Relaxed structures: Si0.46875Ge0.53125/Si0.15625Ge0.84375 on Si0.5Ge0.5(001)

Each layer is strained to the substrate's lattice, and an alloy is one quasirandom cell.

A superlattice of the two layers (Ge68Si28), relaxed in r2SCAN:
96
Lattice="7.8362 0 0 0 7.8362 0 0 0 33.6081" pbc="T T T"
Ge 3.954 0.035 0.686
Ge 7.801 0.011 0.736
Ge 0.015 3.908 0.734
Ge 3.902 3.885 0.674
Ge 1.975 0.009 2.102
Si 5.861 0.029 2.127
Si 1.977 3.909 2.09
Ge 5.859 3.89 2.131
Si 5.848 1.93 3.502
Ge 1.988 1.991 3.5
Ge 1.992 5.844 3.493
Ge 5.845 5.909 3.505
Si 3.943 1.958 4.878
Ge 7.81 1.959 4.882
Ge 0.002 5.876 4.912
Si 3.917 5.876 4.909
Si 3.893 0.01 6.217
Si 3.95 3.907 6.217
Si 0.026 0.011 6.271
Si 7.806 3.907 6.271
Si 1.975 0.031 7.593
Ge 5.862 0.026 7.598
Ge 1.974 3.888 7.592
Si 5.862 3.891 7.597
Si 1.989 1.932 8.976
Si 5.847 1.987 8.977
Ge 5.846 5.845 8.978
Ge 1.989 5.908 8.978
Ge 0.001 1.96 10.326
Si 3.918 1.961 10.327
Si 3.921 5.876 10.376
Ge 7.832 5.877 10.38
Ge 3.954 0.012 11.725
Ge 3.888 3.907 11.733
Ge 7.8 0.015 11.788
Ge 0.028 3.905 11.79
Ge 1.977 0.003 13.146
Si 5.857 0.031 13.173
Si 1.974 3.913 13.163
Ge 5.861 3.888 13.173
Ge 5.846 5.907 14.547
Si 5.844 1.932 14.552
Ge 1.992 1.979 14.555
Ge 1.99 5.855 14.558
Ge 7.808 1.931 15.929
Si 3.944 1.957 15.931
Si 3.926 5.878 15.957
Ge 7.829 5.903 15.969
Ge 3.922 0.007 17.319
Ge 3.935 3.91 17.318
Si 7.832 0.015 17.352
Ge 7.82 3.901 17.353
Ge 1.936 0.012 18.732
Ge 1.965 3.906 18.748
Ge 5.899 0.033 18.757
Ge 5.871 3.885 18.792
Ge 1.977 1.955 20.189
Si 5.861 1.952 20.19
Ge 1.948 5.881 20.155
Ge 5.888 5.884 20.166
Si 3.944 1.955 21.548
Ge 7.81 1.959 21.594
Ge 0.001 5.877 21.615
Ge 3.917 5.881 21.565
Ge 3.921 0.03 22.959
Si 7.834 0.004 22.978
Ge 3.922 3.888 22.959
Si 7.833 3.913 22.979
Ge 1.935 0.008 24.366
Ge 5.902 0.003 24.371
Ge 1.931 3.91 24.372
Ge 5.907 3.915 24.378
Ge 1.945 1.955 25.809
Ge 5.891 1.955 25.808
Ge 1.949 5.881 25.803
Ge 5.887 5.881 25.803
Ge 3.917 1.959 27.216
Ge 3.922 5.878 27.221
Ge 0 1.931 27.255
Ge 7.832 5.904 27.261
Ge 3.923 0.003 28.648
Ge 3.92 3.915 28.649
Si 7.83 0.007 28.66
Ge 7.833 3.91 28.66
Ge 1.933 0.005 30.045
Ge 5.901 0.033 30.074
Ge 1.961 3.914 30.078
Ge 5.874 3.886 30.09
Ge 1.98 1.947 31.501
Si 5.857 1.959 31.497
Ge 1.949 5.889 31.485
Ge 5.886 5.877 31.474
Si 3.945 1.953 32.867
Ge 7.808 1.959 32.889
Ge 3.925 5.885 32.893
Ge 7.829 5.878 32.923
